Relaxed surfaces of Sc3Zr4N8 (P-1)

Miller indices refer to the conventional cell with roughly a = 5.5 Å, b = 5.5 Å, c = 6.4 Å, alpha = 90.0°, beta = 106.9°, gamma = 99.8°. A slab's termination, or an adsorbate's site, needn't be the most stable one. Unless it was free, the lattice is the bulk crystal's, which may come from another functional.

A (1-12) slab (40 N, 15 Sc and 20 Zr atoms), relaxed in r2SCAN:
75
Lattice="7.1588 0 0 -1.3864 11.4876 0 0 0 24.3579" pbc="T T F"
N 1.488 10.091 7.425
Zr 2.041 0.74 7.702
N 4.114 1.356 7.743
N 1.625 2.978 7.65
Zr 3.696 3.603 7.715
N 5.699 4.522 7.695
Zr 0.688 4.945 7.708
N 2.844 5.729 7.661
Sc 4.997 6.512 7.673
N 0.041 7.195 7.723
Sc 2.123 7.924 7.749
N 4.247 8.659 7.722
Zr 3.533 10.778 7.712
Sc -0.606 9.334 7.761
N -1.325 11.297 7.77
N 2.049 0.847 9.81
N 0.674 5.009 9.836
N 5.01 6.512 9.778
N 3.684 10.837 9.815
Zr 0.024 0.011 9.899
Zr 4.331 1.438 9.889
Sc 1.326 2.872 9.869
N 3.627 3.601 9.85
Sc 5.715 4.329 9.939
Sc 2.921 5.738 9.944
N 2.178 7.775 9.927
Zr 4.238 8.577 9.939
N -0.818 9.266 9.948
Zr -0.037 7.209 9.956
N 6.387 2.111 10.071
N 1.434 2.898 12.037
N 4.222 8.751 12.148
Sc 3.473 10.777 12.14
N 0.013 0.009 12.195
Sc 2.102 0.72 12.179
N 4.191 1.431 12.163
Sc 6.503 2.151 12.217
Zr 3.508 3.609 12.185
N 5.754 4.177 12.21
Zr 0.631 5.017 12.201
N 2.725 5.69 12.179
N 0.092 7.237 12.179
Zr 2.186 7.911 12.157
Zr -0.691 9.319 12.173
N 1.383 10.03 12.321
N 3.589 10.817 14.287
N 3.636 3.662 14.41
Zr 5.738 4.35 14.419
N 0.639 5.153 14.431
Zr 2.854 5.719 14.402
Sc -0.104 7.189 14.414
Sc 4.261 8.598 14.419
Zr 7.031 0.002 14.469
N 2.155 0.593 14.548
Zr 4.18 1.429 14.459
N 6.292 2.091 14.543
N 2.143 7.919 14.522
N -0.809 9.327 14.508
Sc 1.491 10.055 14.489
N 4.966 6.416 14.58
N 0.09 0.084 16.615
N 4.143 1.631 16.588
Zr 6.443 2.15 16.646
Sc 3.423 3.594 16.597
N 5.729 4.269 16.636
Sc 0.694 5.004 16.609
N 2.776 5.733 16.635
Zr -0.878 9.324 16.643
Zr 2.163 0.7 16.656
Sc 4.979 6.416 16.685
N -0.026 7.199 16.697
Zr 2.129 7.983 16.65
N 4.277 8.406 16.663
N 1.193 9.949 16.708
N 1.329 2.836 16.933

A (-212) slab (40 N, 15 Sc and 20 Zr atoms), relaxed in r2SCAN:
75
Lattice="7.163 0 0 -1.3626 11.4952 0 0 0 24.3658" pbc="T T F"
N 3.61 10.767 7.428
Sc 5.646 4.385 7.633
N 2.159 0.713 7.727
N 6.45 2.098 7.715
Zr 1.44 2.991 7.71
N 3.579 3.364 7.713
N 0.553 4.902 7.713
N 5.251 6.588 7.744
Sc 0.155 7.07 7.709
Zr 4.367 8.572 7.732
N -0.686 9.388 7.691
Zr 4.323 1.361 7.803
N 2.199 8.095 7.782
Zr 1.506 10.081 7.775
Sc 5.758 11.482 7.772
N 5.685 4.316 9.745
N 1.416 2.93 9.845
N 4.366 8.498 9.827
N 0.084 0.08 9.932
Sc 2.185 0.682 9.947
N 4.28 1.547 9.92
Zr 3.587 3.696 9.911
Sc 0.73 5.047 9.934
Zr 5.074 6.408 9.924
N 0.084 7.142 9.905
Zr 2.211 7.894 9.907
Sc -0.719 9.378 9.892
N 1.377 10.013 9.87
Zr 6.425 2.161 9.957
N 2.932 5.762 10.083
N -0.706 9.357 12.037
Zr 4.288 1.482 12.144
Sc 1.364 2.943 12.143
N 2.134 0.683 12.177
N 6.445 2.02 12.156
N 3.469 3.519 12.152
N 0.846 5.137 12.213
Sc 2.95 5.714 12.223
N 5.033 6.637 12.21
Zr 0.027 7.175 12.222
N 2.181 7.974 12.189
Zr 4.326 8.708 12.213
Sc 1.476 10.076 12.183
Zr 5.789 11.444 12.153
N 3.657 10.795 12.329
N 1.382 2.895 14.283
Zr 6.404 2.249 14.442
Sc 3.585 3.61 14.432
Zr 5.052 6.496 14.409
N 0.035 7.11 14.446
Sc 2.129 7.975 14.418
N 4.23 8.577 14.434
N 7.112 0.159 14.539
Zr 2.104 0.762 14.459
N 4.23 1.515 14.461
Zr 0.728 4.961 14.455
N 2.898 5.726 14.52
N 1.575 10.139 14.496
Sc 3.671 10.774 14.474
N 5.793 4.341 14.621
Zr 7.11 0.085 16.634
N 2.116 0.561 16.584
N 6.226 2.069 16.622
Zr -0.009 7.296 16.563
N 2.155 7.944 16.639
Sc 4.357 8.669 16.594
Zr 1.445 10.071 16.591
Sc 4.159 1.587 16.657
N 3.761 3.755 16.653
Sc 5.832 4.271 16.733
N 0.735 5.293 16.653
Zr 2.875 5.665 16.656
N 5.028 6.559 16.651
N 3.638 10.764 16.675
N -0.658 9.385 16.938

A (120) slab (40 N, 15 Sc and 20 Zr atoms), relaxed in r2SCAN:
75
Lattice="6.4245 0 0 -3.1961 12.8166 0 0 0 24.3527" pbc="T T F"
N 1.607 1.67 7.412
N 4.843 4.722 7.622
Zr -0.02 6.503 7.635
Sc 3.147 9.546 7.646
N 4.797 1.602 7.742
N 1.592 4.717 7.706
Sc 3.218 6.32 7.725
N -1.697 7.806 7.739
N 1.711 7.815 7.735
N 1.744 11.346 7.679
N -1.651 11.374 7.747
Zr 0.066 12.639 7.702
Sc 0.051 0.016 7.779
Zr 3.167 3.086 7.789
Zr 0.016 3.152 7.78
N 0.003 6.394 9.706
N 3.222 9.542 9.805
Zr -1.566 11.141 9.823
Sc 1.616 11.095 9.833
N 0.093 12.625 9.801
Sc 4.806 1.492 9.922
N 3.256 3.241 9.86
N -0.079 3.253 9.868
N 3.204 6.348 9.941
Zr -1.591 7.965 9.914
Zr 1.573 7.98 9.93
Zr 1.597 4.774 9.985
Sc 4.815 4.812 9.984
N 3.148 12.672 9.972
N -0.002 9.52 10.075
N -1.595 11.198 12.045
N 4.802 1.502 12.124
Zr 0.004 3.15 12.099
Sc 3.197 3.07 12.082
Zr -3.166 12.737 12.11
N 1.67 4.608 12.154
N 4.738 4.607 12.186
Sc 3.209 6.334 12.176
N -1.676 8.06 12.198
N 1.68 8.06 12.166
N 1.616 11.165 12.229
Zr -0.036 12.748 12.243
N 1.589 1.469 12.307
Zr -0.011 9.518 12.254
Sc 3.221 9.598 12.27
N -0.005 3.147 14.278
Zr 1.584 4.703 14.439
Zr 4.845 4.688 14.423
N 3.214 6.32 14.411
Zr -1.603 7.894 14.368
Sc 1.603 7.856 14.368
Sc 1.612 11.176 14.43
N 0.074 12.812 14.381
Zr 1.559 1.526 14.529
Sc 4.802 1.573 14.519
N 3.196 3.126 14.547
N 0.072 9.415 14.485
N 3.162 9.427 14.493
N 6.325 0.043 14.551
N -0.01 6.274 14.647
N 1.645 1.294 16.606
N 1.691 4.862 16.614
N 4.707 4.853 16.617
Sc 3.2 6.348 16.627
N -1.599 7.951 16.647
Zr -0.022 9.516 16.573
Zr 3.251 9.581 16.563
N 1.621 11.066 16.61
Sc -0.058 12.651 16.574
Zr 6.352 0.028 16.651
N 4.674 1.322 16.674
Sc 3.271 3.122 16.706
Zr 0.014 6.165 16.718
N 1.575 7.946 16.731
N -1.614 10.997 16.941

A (1-11) slab (32 N, 12 Sc and 16 Zr atoms), relaxed in r2SCAN:
60
Lattice="7.1588 0 0 2.1626 8.2181 0 0 0 27.1681" pbc="T T F"
N 4.094 1.691 7.57
Zr 2.176 0.956 7.744
N 7.213 0.398 7.968
N 4.997 7.321 8.086
Zr 7.245 8.144 8.112
Sc 2.875 6.697 8.618
N 7.818 6.088 8.72
Sc 5.688 5.464 8.984
N 3.581 4.727 9.118
Sc 1.327 4.091 9.267
Zr 4.256 2.672 9.4
N 6.397 3.36 9.483
N 2.051 2.046 9.581
Zr 7.189 1.308 9.975
N 5.114 0.586 10.085
N 2.728 7.327 10.67
Zr 7.801 6.682 10.908
N 5.727 5.908 11.081
N 1.4 4.607 11.268
Zr 3.509 5.323 11.289
Sc 6.444 3.926 11.657
N 4.2 3.24 11.774
Sc 2.111 2.556 12.04
N 7.149 1.879 12.169
Sc 4.867 1.208 12.323
N 2.784 0.519 12.725
Zr 2.858 8.03 12.778
N 7.784 7.468 12.932
Zr 5.722 6.685 13.163
N 3.643 6.01 13.359
N 6.272 4.532 13.809
Zr 4.194 3.856 14.005
N 2.131 3.073 14.236
N 4.969 1.804 14.443
Zr 7.057 2.511 14.39
Sc 2.886 1.115 14.845
N 0.604 0.444 14.999
Sc 7.804 7.985 15.128
N 5.715 7.301 15.394
Sc 3.471 6.615 15.511
Zr 6.407 5.219 15.879
N 8.515 5.934 15.9
N 4.189 4.633 16.087
Zr 2.114 3.859 16.26
N 7.187 3.215 16.498
N 2.639 1.737 17.083
Zr 0.564 1.015 17.193
N 5.702 0.277 17.587
N 3.519 7.181 17.685
Zr 5.66 7.869 17.768
Sc 8.589 6.45 17.901
N 6.334 5.814 18.05
Sc 4.228 5.078 18.184
N 2.097 4.454 18.448
Sc 7.04 3.844 18.55
Zr 2.67 2.397 19.056
N 4.918 3.221 19.082
N 0.54 1.925 19.2
Zr 5.577 1.367 19.424
N 3.659 0.632 19.599
